Relaxed structures: amorphous SiO2/HfO2 with an oxide layer of 50% W and 50% Yb

Each slab has the added oxide between SiO2 below and HfO2 above. Learned potentials melted, quenched and relaxed it. DFT then relaxed only its middle, for up to 12 steps.

A slab (Hf24O114Si24W4Yb4), relaxed in r2SCAN:
170
Lattice="10.5 0 0 0 10.5 0 0 0 30" pbc="T T F"
O 9.98 6.447 5.174
O 8.835 9.25 5.194
O 1.002 4.284 5.52
O 8.344 1.584 5.601
Si 9.176 7.733 5.812
O 3.7 4.014 5.937
O 8.813 4.104 5.915
O 4.013 0.08 5.975
O 2.123 1.965 6.04
Si 10.143 5.045 6.014
O 7.734 7.048 6.004
O 5.351 8.254 5.968
Si 8.335 0.041 6.123
O 6.27 3.27 6.186
Si 2.203 3.553 6.345
Si 7.845 2.907 6.436
O 1.362 9.98 6.399
O 6.756 10.362 6.463
Si 2.582 0.539 6.628
O 5.545 5.747 6.555
Si 5.262 9.753 6.591
Si 6.294 7.138 6.685
Si 5.084 4.227 6.753
O 10.095 8.07 7.109
O 9.394 0.018 7.378
Si 0.196 9.522 7.464
O 10.331 5.324 7.616
O 1.98 3.914 7.934
O 7.871 2.614 8.051
O 2.798 0.661 8.227
O 6.611 7.559 8.232
O 4.989 9.603 8.178
O 4.756 4.007 8.323
Si 0.583 4.335 8.663
O 10.26 2.956 8.836
O 0.914 9.46 8.913
O 4.468 6.662 8.995
Si 5.218 8.157 9.025
Si 8.811 2.553 9.356
Si 2.349 10.054 9.358
Si 5.015 5.198 9.489
O 6.668 5.398 9.633
O 3.201 8.626 9.609
O 0.807 5.072 10.053
O 8.75 1.198 10.266
O 8.443 3.711 10.411
O 5.629 8.601 10.526
Si 7.875 5.181 10.636
O 0.927 7.606 10.742
O 9.066 6.248 10.791
O 4.519 4.989 11.004
O 2.109 10.102 11.007
Si 0.216 6.18 11.081
Si 2.299 8.416 11.067
Si 8.401 0.765 11.784
O 7.312 10.11 11.791
Si 5.975 9.206 11.984
O 7.121 4.973 12.16
O 3.061 7.639 12.26
O 7.908 2.201 12.519
O 0.573 5.775 12.573
Yb 4.754 6.301 12.645
O 4.903 10.355 12.552
O 9.58 0.218 12.738
O 6.005 7.927 12.95
O 5.397 2.5 13.078
W 6.95 3.558 13.323
O 0.663 8.686 13.38
Si 5.04 0.983 13.701
Si 9.929 9.55 13.805
Yb 1.597 6.931 13.949
O 8.654 8.662 14.337
O 6.508 0.73 14.525
O 5.731 4.755 14.495
O 3.633 6.227 14.531
O 8.165 3.891 14.604
O 3.864 1.095 14.745
O 10.381 10.341 15.23
O 0.538 5.511 15.26
Si 4.335 5.136 15.497
O 3.415 3.886 15.833
Si 8.074 8.23 15.818
O 0.929 2.674 15.987
O 7.741 6.652 16.043
O 1.474 8.218 16.228
O 6.951 9.355 16.22
O 6.597 2.695 16.288
W 6.769 0.798 16.379
W 0.257 4.251 16.446
Hf 7.052 4.719 16.383
Yb 3.1 1.948 16.46
W 0.446 9.514 16.765
O 5.166 5.623 16.853
O 9.317 8.499 16.896
O 8.434 0.871 17.123
O 9.034 4.434 17.091
O 1.712 0.359 17.18
O 5.174 0.741 17.257
O 1.147 4.775 17.891
O 6.925 4.798 18.468
O 0.046 9.851 18.7
O 3.35 2.116 18.802
Yb 8.713 6.221 18.786
O 3.542 7.346 18.92
O 6.895 7.343 18.92
O 0.002 1.935 19.042
O 3.58 4.846 18.979
O 0.179 7.085 18.983
O 6.963 10.104 19.025
O 6.998 2.055 19.088
Hf 5.255 6.026 19.104
O 3.529 10.128 19.116
Hf 8.685 0.778 19.242
Hf 1.766 0.689 19.296
Hf 1.961 6.091 19.27
Hf 5.248 0.695 19.393
O 8.958 4.504 20.128
Hf 3.527 3.4 20.396
Hf 7.133 3.511 20.376
Hf 0.021 3.283 20.522
O 1.632 4.52 20.53
Hf 10.488 8.513 20.455
Hf 7.028 8.634 20.462
Hf 3.542 8.654 20.5
O 5.416 4.558 20.557
O 8.859 9.784 20.6
O 1.659 9.723 20.682
O 8.75 7.272 20.848
O 5.289 9.748 20.823
O 1.815 1.999 20.919
O 5.12 2.038 20.899
O 8.761 2.049 20.939
O 5.237 7.216 20.879
O 1.834 7.239 20.952
O 0.011 3.157 22.558
O 3.51 3.155 22.561
O 7.014 3.16 22.564
O 0.016 8.406 22.571
O 3.525 8.409 22.569
O 7.021 8.411 22.574
O 0.016 0.632 22.753
O 3.516 0.633 22.759
O 7.017 0.637 22.765
O 0.016 5.885 22.757
O 3.516 5.886 22.756
O 7.016 5.887 22.764
Hf 1.765 1.751 23.043
Hf 5.265 1.751 23.05
Hf 8.768 1.752 23.046
Hf 1.767 7.002 23.051
Hf 5.268 7.003 23.055
Hf 8.768 7.005 23.056
Hf 0.014 4.415 24.141
Hf 3.512 4.416 24.143
Hf 7.015 4.417 24.148
Hf 0.018 9.669 24.148
Hf 3.517 9.668 24.15
Hf 7.018 9.669 24.155
O 1.763 3.126 24.512
O 5.263 3.126 24.517
O 8.765 3.127 24.515
O 1.77 8.377 24.52
O 5.268 8.379 24.525
O 8.768 8.378 24.528
O 1.764 0.319 24.574
O 5.264 0.319 24.579
O 8.771 0.32 24.576
O 1.765 5.565 24.572
O 5.262 5.565 24.579
O 8.767 5.566 24.576

A slab (Hf24O114Si24W4Yb4), relaxed in r2SCAN:
170
Lattice="10.5 0 0 0 10.5 0 0 0 30" pbc="T T F"
O 6.786 10.088 5.331
O 9.535 0.22 5.536
O 4.285 0.281 5.524
O 1.712 0.873 5.459
O 4.627 8.132 5.59
O 4.343 5.45 5.838
O 7.779 2.079 5.89
O 3.583 2.873 5.883
O 2.183 6.984 5.906
Si 5.308 9.598 5.942
Si 8.001 0.454 6.069
Si 3.167 1.306 6.092
O 9.868 6.897 6.215
Si 0.483 0.132 6.271
Si 3.774 6.914 6.302
O 8.024 4.979 6.482
O 0.832 9.074 6.544
Si 4.42 4.039 6.666
Si 0.841 7.464 6.693
Si 7.532 3.424 6.814
O 5.934 3.531 6.872
Si 8.569 6.41 7.105
O 7.524 7.674 7.346
O 5.565 9.463 7.539
O 7.997 10.326 7.598
O 0.487 0.898 7.718
O 3.092 1.121 7.697
O 3.866 6.94 7.946
Si 7.041 9.083 8.1
O 8.294 2.97 8.165
O 3.903 4.361 8.18
O 1.005 6.893 8.217
O 9.058 6.115 8.615
Si 1.804 0.98 8.662
Si 3.947 5.738 9.053
Si 10.346 6.772 9.347
O 1.809 10.043 9.448
O 7.08 8.76 9.646
Si 7.966 3.029 9.745
O 1.928 2.122 9.84
O 6.391 3.378 9.897
O 5.262 6.117 9.928
O 10.273 8.315 9.873
O 2.746 5.612 10.14
O 8.235 1.602 10.473
Si 1.073 9.068 10.509
O 8.701 4.207 10.564
O 0.146 5.808 10.62
O 4.188 3.018 11.023
O 2.103 7.941 11.044
Si 2.778 2.313 11.228
Si 7.133 8.874 11.246
Si 5.708 3.408 11.367
Si 5.403 6.302 11.538
Si 2.432 6.431 11.534
Si 9.62 5.006 11.613
O 6.53 10.343 11.598
O 0.664 9.928 11.824
Si 7.497 1.137 11.868
O 6.27 7.611 11.888
O 8.539 8.753 11.949
O 2.869 0.874 11.995
O 5.931 4.862 12.077
O 6.441 2.331 12.31
O 2.06 3.289 12.32
O 3.948 6.473 12.254
O 10.052 3.752 12.64
O 8.975 5.998 12.711
Si 1.627 0.236 12.829
O 1.643 5.829 12.778
O 8.485 1.018 13.094
Si 0.838 3.017 13.348
O 0.722 1.412 13.487
Yb 8.581 7.963 13.819
O 2.239 9.688 13.949
Yb 3.18 5.175 14.238
O 4.401 3.46 14.321
Yb 9.216 4.828 14.573
O 0.915 3.787 14.772
O 5 6.34 14.823
O 10.472 8.249 14.849
Yb 7.669 1.353 14.956
O 2.422 6.975 15.105
O 7.825 9.551 15.069
O 5.554 1.073 15.164
O 7.684 6.421 15.195
O 2.704 1.387 15.34
W 1.67 8.523 15.279
O 8.142 3.371 15.532
W 4.215 2.188 15.62
W 6.039 6.412 16.252
O 2.992 4.349 16.449
O 9.909 5.115 16.517
O 8.586 0.738 16.795
O 6.226 4.707 16.787
O 6.496 8.21 16.872
W 7.968 9.384 16.949
O 2.132 8.875 16.967
Hf 1.002 4.048 17.051
O 9.29 8.34 17.168
O 4.414 2.127 17.436
O 4.535 6.668 17.448
Hf 8.252 4.244 17.461
O 9.95 3.033 18.102
O 1.482 5.597 18.218
Hf 3.53 5.095 18.39
O 7.943 5.975 18.352
O 7.418 2.834 18.641
O 2.023 3.142 18.688
O 7.495 10.161 18.669
O 10.305 10.33 18.736
Hf 3.355 8.547 18.773
O 2.675 0.016 18.894
Hf 8.955 1.285 18.914
Hf 3.577 1.822 19.258
O 5.039 9.104 19.367
O 4.666 3.801 19.468
O 3.215 6.713 19.52
O 10.148 7.586 19.827
O 5.211 1.297 20.231
Hf 1.232 6.486 20.158
Hf 8.527 6.551 20.151
Hf 1.054 10.394 20.181
Hf 6.376 3.107 20.318
O 10.169 5.037 20.286
O 10.279 1.594 20.44
Hf 0.727 3.348 20.413
Hf 6.427 10.032 20.356
O 2.039 8.558 20.501
O 7.638 1.318 20.697
O 7.5 8.305 20.738
O 2.228 1.562 20.783
O 2.195 4.731 20.783
O 7.42 4.787 20.77
O 3.888 3.121 22.365
O 9.139 3.117 22.361
O 3.889 6.62 22.363
O 9.138 6.616 22.362
O 3.888 10.118 22.364
O 9.138 10.116 22.362
O 1.36 3.117 22.56
O 6.611 3.116 22.559
O 1.36 6.619 22.558
O 6.609 6.616 22.557
O 1.36 10.119 22.559
O 6.609 10.117 22.557
Hf 2.473 1.368 22.848
Hf 7.723 1.367 22.844
Hf 2.473 4.87 22.848
Hf 7.724 4.867 22.844
Hf 2.474 8.369 22.847
Hf 7.723 8.367 22.844
Hf 5.138 3.117 23.949
Hf 10.386 3.116 23.948
Hf 5.136 6.616 23.948
Hf 10.385 6.616 23.947
Hf 5.137 10.116 23.948
Hf 10.387 10.116 23.948
O 3.839 1.37 24.322
O 9.088 1.37 24.319
O 3.839 4.873 24.323
O 9.089 4.869 24.32
O 3.84 8.37 24.323
O 9.089 8.368 24.319
O 1.031 1.366 24.372
O 6.281 1.367 24.37
O 1.03 4.867 24.37
O 6.281 4.866 24.369
O 1.031 8.367 24.371
O 6.282 8.366 24.367

A slab (Hf24O114Si24W4Yb4), relaxed in r2SCAN:
170
Lattice="10.5 0 0 0 10.5 0 0 0 30" pbc="T T F"
O 10.209 9.089 5.376
O 5.078 9.391 5.441
O 7.659 10.104 5.366
O 9.969 1.146 5.463
O 5.818 1.536 5.481
O 4.571 6.675 5.557
O 2.568 8.235 5.576
O 1.618 2.688 5.726
Si 6.171 0 5.942
O 4.926 4.071 5.928
Si 9.177 10.267 5.896
O 2.42 5.132 5.968
Si 4.148 8.184 6.03
O 7.561 3.459 6.115
Si 1.2 8.951 6.09
O 1.77 10.483 6.102
Si 0.911 1.338 6.232
Si 6.017 2.934 6.32
Si 4.015 5.354 6.345
Si 1.333 4.062 6.561
O 10.188 4.301 6.568
Si 8.727 3.839 7.205
O 0.701 8.116 7.394
O 9.097 10.41 7.536
O 6.209 0.022 7.572
O 4.386 8.223 7.653
O 0.667 1.459 7.832
O 5.759 2.565 7.891
O 4.184 5.686 7.954
O 1.819 3.884 8.082
O 8.077 5.046 8.066
O 8.884 2.545 8.178
Si 9.695 1.157 8.422
Si 5.887 1.155 8.682
Si 4.749 7.035 8.713
O 6.361 6.863 8.923
Si 0.97 7.788 8.929
O 1.664 6.326 8.996
O 4.435 1.116 9.394
Si 1.643 4.77 9.411
Si 7.419 5.726 9.435
O 9.974 7.697 9.424
O 7.019 1.115 9.787
O 1.835 8.734 9.91
O 9.71 0.565 9.958
O 0.194 4.411 10.115
O 4.102 7.406 10.152
O 6.903 4.531 10.435
O 2.793 4.476 10.517
O 8.202 6.573 10.608
Si 9.564 7.352 10.933
Si 3.131 8.488 10.868
Si 4.02 0.998 10.958
O 3.796 9.918 11.054
Si 6.886 1.21 11.397
O 2.836 2.023 11.36
Si 9.333 10.353 11.375
O 9.591 8.786 11.641
Si 10.474 4.77 11.71
O 0.103 6.408 11.761
O 5.352 1.289 11.853
O 7.652 2.498 11.887
Si 2.662 3.567 11.873
Si 7.449 4.084 11.925
O 7.776 10.454 11.864
O 8.985 4.51 12.253
O 2.841 8.088 12.434
O 10.207 0.608 12.524
O 1.166 3.945 12.464
O 3.792 3.923 12.953
O 6.379 4.462 13.08
O 3.179 0.391 13.472
W 3.148 9.241 13.944
Si 5.049 4.094 13.967
W 9.732 0.931 14.316
O 8.27 1.817 14.53
O 4.682 8.944 14.828
O 0.544 1.94 14.939
O 4.72 5.478 14.864
O 5.215 2.843 14.963
O 1.782 9.176 15.048
O 9.579 10 15.396
O 10.108 4.421 16.049
O 1.172 6.879 15.997
W 5.013 5.993 16.643
O 6.357 7.154 16.693
Yb 0.419 8.964 16.776
Yb 5.481 9.4 16.817
O 4.146 0.633 16.883
O 6.765 0.634 16.884
Hf 5.503 2.179 16.85
O 3.659 7.229 16.938
Yb 0.626 2.499 17.002
O 5.711 4.343 17.02
W 0.455 5.631 17.021
O 1.934 4.222 17.159
O 1.322 0.491 17.269
O 9.634 7.104 17.36
Hf 2.9 0.495 18.529
O 9.511 2.31 18.513
O 4.203 2.508 18.496
O 9.496 9.349 18.549
O 9.928 5.039 18.638
O 4.366 5.704 18.633
O 4.211 9.215 18.628
O 6.827 2.478 18.713
O 1.685 6.001 18.745
O 1.674 8.972 18.677
O 6.851 9.085 18.665
Yb 8.095 0.523 18.771
O 1.756 2.334 18.944
O 7.321 5.726 18.932
Hf 8.284 7.593 18.863
Hf 3.088 7.516 19.049
Hf 2.953 4.053 19.051
Hf 8.295 3.924 19.225
O 4.405 0.583 20.222
Hf 0.331 9.297 20.236
Hf 0.27 2.115 20.336
Hf 5.492 2.278 20.282
Hf 0.38 5.733 20.35
Hf 5.737 5.766 20.298
O 9.71 7.428 20.273
Hf 5.571 9.319 20.282
O 9.652 0.494 20.452
O 4.457 4.053 20.509
O 4.511 7.476 20.467
O 1.677 0.396 20.629
O 6.896 0.498 20.657
O 9.643 3.864 20.714
O 1.756 4.152 20.702
O 7.008 7.538 20.72
O 6.964 3.989 20.783
O 1.752 7.475 20.765
O 0.566 2.245 22.377
O 5.816 2.247 22.381
O 0.571 5.748 22.38
O 5.819 5.746 22.381
O 0.569 9.25 22.38
O 5.819 9.248 22.382
O 3.094 2.247 22.579
O 8.345 2.246 22.577
O 3.098 5.745 22.578
O 8.347 5.746 22.575
O 3.097 9.247 22.578
O 8.346 9.247 22.584
Hf 1.984 0.495 22.863
Hf 7.234 0.496 22.867
Hf 1.984 3.996 22.864
Hf 7.233 3.996 22.864
Hf 1.986 7.496 22.864
Hf 7.235 7.496 22.866
Hf 4.569 2.246 23.968
Hf 9.821 2.245 23.965
Hf 4.571 5.745 23.967
Hf 9.82 5.745 23.965
Hf 4.571 9.246 23.967
Hf 9.823 9.245 23.968
O 0.619 0.497 24.337
O 5.867 0.498 24.339
O 0.616 3.996 24.335
O 5.867 3.995 24.337
O 0.618 7.497 24.336
O 5.868 7.494 24.338
O 3.426 0.497 24.39
O 8.677 0.498 24.392
O 3.425 3.997 24.393
O 8.675 3.996 24.388
O 3.427 7.497 24.389
O 8.677 7.493 24.392

A slab (Hf24O114Si24W4Yb4), relaxed in r2SCAN:
170
Lattice="10.5 0 0 0 10.5 0 0 0 31" pbc="T T F"
O 7.376 3.233 5.488
O 6.539 0.26 5.896
Si 7.037 1.801 6.273
O 9.09 5.178 6.388
O 6.461 5.6 6.442
Si 7.638 4.477 6.529
O 8.537 1.467 6.801
O 4.227 7.091 6.902
O 10.352 9.984 6.858
O 5.668 2.308 7.013
O 6.605 8.215 6.961
O 0.634 2.072 7.081
O 10.481 7.232 7.116
Si 6.073 9.755 7.113
O 4.453 9.65 7.25
Si 5.798 6.813 7.271
Si 9.944 0.983 7.388
O 2.06 8.692 7.383
O 3.15 3.108 7.478
O 0.946 4.693 7.49
Si 10.15 5.696 7.513
Si 0.469 8.68 7.633
Si 3.575 8.362 7.72
Si 1.544 3.213 7.819
O 7.687 3.846 8.027
Si 4.573 2.698 8.139
O 6.627 10.364 8.528
O 5.784 6.479 8.878
O 9.738 0.863 8.988
O 9.519 5.755 9.007
O 4.537 1.378 9.095
O 5.279 3.87 9.053
O 0.088 8.867 9.215
O 3.736 7.984 9.309
O 1.504 2.949 9.407
Si 6.876 3.673 9.411
Si 5.978 0.838 9.66
O 6.996 2.11 9.872
Si 4.831 7.046 10.066
Si 10.295 10.232 10.055
O 7.504 4.728 10.453
Si 8.808 5.712 10.451
O 1.063 0.539 10.638
Si 1.639 2.046 10.782
O 4.207 5.745 10.792
O 8.436 7.185 11.014
O 5.567 0.385 11.161
O 3.179 1.748 11.193
O 5.397 7.999 11.252
O 9.463 9.628 11.302
O 9.918 5.062 11.418
Si 4.149 0.694 11.935
O 1.947 5.581 11.995
O 0.977 2.758 12.082
Si 9.17 8.201 12.088
O 3.529 9.72 12.217
Si 3.525 5.658 12.253
Si 0.423 5.763 12.472
O 0.007 7.33 12.579
Si 4.548 8.447 12.599
O 4.108 4.327 13.015
O 3.794 7.055 13.043
O 9.159 2.758 13.249
O 4.463 1.569 13.314
O 8.351 8.605 13.376
Si 0.247 3.137 13.485
O 6.48 3.315 13.647
Si 4.865 3.107 13.774
O 0.316 4.763 13.77
O 5.402 9.025 13.781
Si 7.865 2.671 14.2
O 7.623 1.18 14.736
Yb 7.134 9.579 14.662
O 0.933 2.401 14.769
O 7.801 5.867 14.799
O 4.324 3.043 15.306
O 8.385 3.362 15.634
O 1.743 9.964 15.639
Yb 2.644 1.567 15.678
W 8.066 5.2 16.355
O 8.284 9.878 16.442
O 5.638 9.003 16.541
Yb 8.611 1.454 16.831
O 9.843 5.149 16.948
Yb 4.336 4.291 17.14
O 6.557 4.535 17.059
O 2.487 2.976 17.186
O 4.853 6.456 17.248
O 0.236 8.062 17.202
O 7.68 7.047 17.264
W 1.552 9.405 17.306
O 2.44 5.466 17.432
Hf 0.888 4.034 17.657
O 2.88 8.262 17.706
O 2.64 0.469 17.83
W 5.995 7.831 17.773
O 6.89 1.53 17.937
Hf 8.999 8.835 17.874
O 10.385 10.422 17.934
O 10.189 2.455 18.211
Hf 3.224 6.542 18.865
O 7.028 8.984 18.863
O 4.396 4.835 19.33
O 4.925 7.598 19.429
O 1.048 4.715 19.542
Hf 6.516 0.93 19.71
O 8.716 5.144 19.674
O 9.235 7.975 19.685
O 1.479 9.768 19.723
O 8.546 0.23 19.827
Hf 3.225 0.672 19.785
Hf 10.419 1.039 19.806
O 1.569 7.254 19.847
O 4.907 10.111 19.783
O 4.573 2.123 20.071
Hf 10.241 6.306 20.16
O 1.758 1.979 20.288
O 6.918 2.664 20.653
O 9.928 2.595 21.023
Hf 5.006 3.904 20.986
Hf 8.339 3.933 21.153
Hf 5.253 8.669 21.219
Hf 8.428 9.077 21.207
Hf 1.307 3.65 21.251
W 1.607 8.686 21.291
O 6.942 7.771 21.416
O 3.223 7.835 21.544
O 3.143 4.529 21.647
O 10.366 10.232 21.627
O 6.701 10.273 21.63
O 6.611 4.948 21.701
O 10.266 5.044 21.747
O 0.041 7.72 21.717
O 2.936 10.291 21.662
O 1.464 3.799 23.314
O 4.958 3.8 23.313
O 8.461 3.804 23.308
O 1.458 9.05 23.311
O 4.967 9.051 23.309
O 8.457 9.052 23.311
O 1.46 1.075 23.511
O 4.963 1.075 23.504
O 8.461 1.08 23.495
O 1.463 6.325 23.506
O 4.961 6.327 23.502
O 8.46 6.328 23.504
Hf 3.212 5.21 23.799
Hf 6.71 5.212 23.794
Hf 10.211 5.213 23.794
Hf 3.21 10.463 23.794
Hf 6.713 10.46 23.793
Hf 10.208 10.462 23.795
Hf 1.461 2.548 24.898
Hf 4.963 2.545 24.896
Hf 8.461 2.546 24.89
Hf 1.461 7.796 24.894
Hf 4.962 7.796 24.894
Hf 8.46 7.797 24.895
O 3.213 1.397 25.322
O 6.715 1.395 25.319
O 10.206 1.398 25.321
O 3.21 3.838 25.272
O 6.709 3.837 25.264
O 10.209 3.84 25.265
O 3.213 6.649 25.322
O 6.71 6.646 25.321
O 10.211 6.648 25.32
O 3.211 9.089 25.263
O 6.71 9.088 25.269
O 10.206 9.089 25.266

A slab (Hf24O114Si24W4Yb4), relaxed in r2SCAN:
170
Lattice="10.5 0 0 0 10.5 0 0 0 30" pbc="T T F"
O 6.931 1.698 5.303
O 6.355 4.455 5.533
O 7.755 9.486 5.527
O 8.863 3.273 5.652
O 6.727 7.056 5.802
Si 7.271 3.165 5.947
O 9.401 7.14 5.89
Si 6.895 0.259 6.105
O 0.881 2.665 6.14
O 5.298 10.439 6.107
O 4.234 6.1 6.217
Si 8.002 7.991 6.189
Si 5.842 5.8 6.348
O 1.516 6.285 6.356
O 3.029 1.208 6.725
O 3.01 3.944 6.747
Si 10.006 3.238 6.789
Si 2.876 5.554 6.941
Si 10.464 6.344 6.896
Si 2.219 2.569 7.059
O 10.113 4.796 7.235
Si 4.367 0.51 7.31
O 7.133 3.147 7.56
O 7.339 0.576 7.663
O 8.03 8.326 7.774
O 6.109 5.636 7.935
O 9.803 2.257 8.108
O 5.075 1.674 8.213
O 10.271 7.116 8.32
O 4.183 9.731 8.273
Si 6.678 1.872 8.43
O 2.779 5.827 8.541
O 1.797 2.549 8.639
Si 8.895 7.682 8.979
Si 0.354 2.311 9.359
Si 6.434 5.757 9.479
O 7.856 6.539 9.62
O 7.379 1.912 9.868
Si 4.236 9.85 9.911
O 0.322 0.831 10.003
Si 3.446 5.578 10.03
O 4.99 6.171 10.058
O 2.841 0.121 10.18
O 6.606 4.317 10.159
O 9.009 8.695 10.238
O 0.052 3.379 10.579
O 4.302 8.438 10.611
O 5.4 0.19 10.671
O 3.443 4.109 10.671
Si 1.412 10.462 10.808
Si 7.071 3.051 10.963
O 0.85 8.973 11.03
O 2.639 6.552 11.084
Si 9.837 8.814 11.624
Si 3.569 7.655 11.829
O 5.907 2.4 11.874
O 8.266 3.415 11.913
Si 9.842 3.591 12.049
Si 5.554 0.792 12.192
O 1.486 0.66 12.3
Yb 3.995 3.372 12.52
O 9.577 10.195 12.52
O 9.627 7.566 12.604
O 4.633 6.806 12.746
O 2.88 8.746 12.74
O 4.098 1.155 12.833
O 10.067 5.004 12.809
O 10.212 2.358 13.033
O 6.496 0.085 13.235
Si 0.083 0.817 13.152
O 7.623 6.011 13.405
O 5.412 4.482 13.528
Si 9.231 6.257 13.495
Yb 2.843 10.351 13.934
O 2.48 3.222 14.112
W 5.804 6.24 14.067
O 6.202 7.993 14.461
O 0.695 0.515 14.628
O 9.637 6.493 15.064
Yb 6.947 9.821 15.177
O 2.727 8.786 15.481
O 4.962 5.963 15.645
O 8.987 10.218 15.689
O 3.993 0.386 15.838
O 9.306 2.37 15.84
W 2.372 3.404 15.898
O 6.682 1.751 15.971
O 7.723 5.193 16.111
W 10.128 0.869 16.404
O 2.163 5.064 16.38
Si 8.706 6.476 16.444
O 1.194 2.259 16.633
O 4.005 3.123 16.624
O 7.93 7.9 16.59
Hf 7.72 3.345 16.744
W 2.828 9.766 16.96
O 1.081 10.147 17.057
Hf 5.215 1.431 17.224
O 6.263 9.92 17.277
Yb 4.429 5.353 17.608
O 6.02 3.493 17.937
O 9.431 6.185 17.895
O 3.313 0.767 18.218
O 9.613 0.767 18.167
O 3.247 8.495 18.153
O 8.829 3.239 18.329
O 6.144 6.614 18.274
Hf 7.286 8.613 18.402
O 2.676 6.115 18.851
O 5.903 1.297 19.082
O 9.47 8.594 19.063
O 2.394 3.161 19.503
O 5.749 8.532 19.716
Hf 9.629 6.733 19.794
O 4.709 4.755 19.936
Hf 6.011 3.182 19.979
O 1.225 9.969 19.954
O 7.71 10.052 19.979
Hf 9.698 10.461 20.03
Hf 2.489 1.212 20.062
Hf 2.587 8.323 20.051
Hf 9.226 3.457 20.177
O 7.468 4.638 20.229
O 0.188 4.868 20.171
Hf 5.935 6.453 20.218
Hf 2.281 4.924 20.268
O 3.732 9.941 20.504
Hf 5.71 10.385 20.459
O 0.3 1.874 20.621
O 7.822 7.19 20.674
O 0.855 7.363 20.714
O 4.331 1.997 20.82
O 7.72 2.165 20.805
O 4.05 7.167 20.851
O 2.423 0.672 22.365
O 5.926 0.673 22.364
O 9.421 0.667 22.362
O 2.418 5.921 22.363
O 5.924 5.923 22.36
O 9.427 5.916 22.361
O 2.424 3.198 22.553
O 5.923 3.199 22.551
O 9.423 3.192 22.557
O 2.424 8.447 22.554
O 5.923 8.449 22.552
O 9.425 8.444 22.554
Hf 0.674 2.079 22.846
Hf 4.173 2.082 22.846
Hf 7.672 2.079 22.847
Hf 0.673 7.327 22.847
Hf 4.172 7.333 22.843
Hf 7.672 7.331 22.841
Hf 2.423 4.665 23.945
Hf 5.923 4.666 23.942
Hf 9.424 4.664 23.945
Hf 2.424 9.915 23.946
Hf 5.924 9.916 23.945
Hf 9.423 9.913 23.945
O 0.671 0.704 24.317
O 4.174 0.707 24.317
O 7.674 0.706 24.321
O 0.671 5.955 24.322
O 4.172 5.957 24.313
O 7.673 5.958 24.313
O 0.675 3.514 24.372
O 4.174 3.516 24.371
O 7.67 3.517 24.372
O 0.674 8.764 24.373
O 4.175 8.765 24.373
O 7.672 8.765 24.368
